Relaxed surfaces of CaSnO3 (R-3)

Miller indices refer to the conventional cell with roughly a = 5.5 Å, c = 15.3 Å. A slab's termination, or an adsorbate's site, needn't be the most stable one. Unless it was free, the lattice is the bulk crystal's, which may come from another functional.

A (0001) slab (8 Ca, 24 O and 8 Sn atoms), relaxed in r2SCAN with the first 12 atoms held:
40
Lattice="5.5023 0 0 -2.7512 4.7651 0 0 0 34.5302" pbc="T T F"
Sn 2.751 1.588 14.528
Sn 0 0 14.902
O 1.79 0.263 15.878
O 4.38 1.418 15.878
O 2.084 3.084 15.878
Ca 0 3.177 16.82
Ca 2.751 1.588 17.71
O 0.667 1.681 18.653
O -1.629 3.347 18.653
O 0.962 4.502 18.653
Sn 0 0 19.628
Sn 0 3.177 20.002
Ca 0 0 7.818
O 3.422 0.039 8.432
O 1.074 1.782 8.432
O 3.758 2.944 8.432
Sn 0 3.177 9.466
Sn 2.751 1.588 9.668
O -0.977 1.821 10.745
O 1.662 3.009 10.745
O -0.685 4.7 10.745
Ca 0 0 11.73
Ca 0 3.177 12.597
O 3.87 0.163 13.555
O 0.957 1.332 13.555
O 3.427 3.27 13.555
O -0.675 1.495 20.976
O 1.794 3.433 20.976
O -1.119 4.602 20.976
Ca 2.751 1.588 21.933
Ca 0 0 22.801
O 3.437 0.065 23.785
O 1.089 1.757 23.785
O 3.728 2.944 23.785
Sn 0 3.177 24.862
Sn 2.751 1.588 25.064
O -1.007 1.821 26.099
O 1.677 2.983 26.099
O -0.67 4.726 26.099
Ca 0 0 26.713
